Relaxed crystal structures

Zr5Ge3 (P63/mcm), relaxed in PBEsol:
{"group": "P6_3/mcm", "cell": {"a": 8.013, "c": 5.553}, "sites": [["Zr", "4d", "1/3", "2/3", 0], ["Zr", "6g", 0.253, 0, 0.25], ["Ge", "6g", 0.6114, 0, 0.25]]}
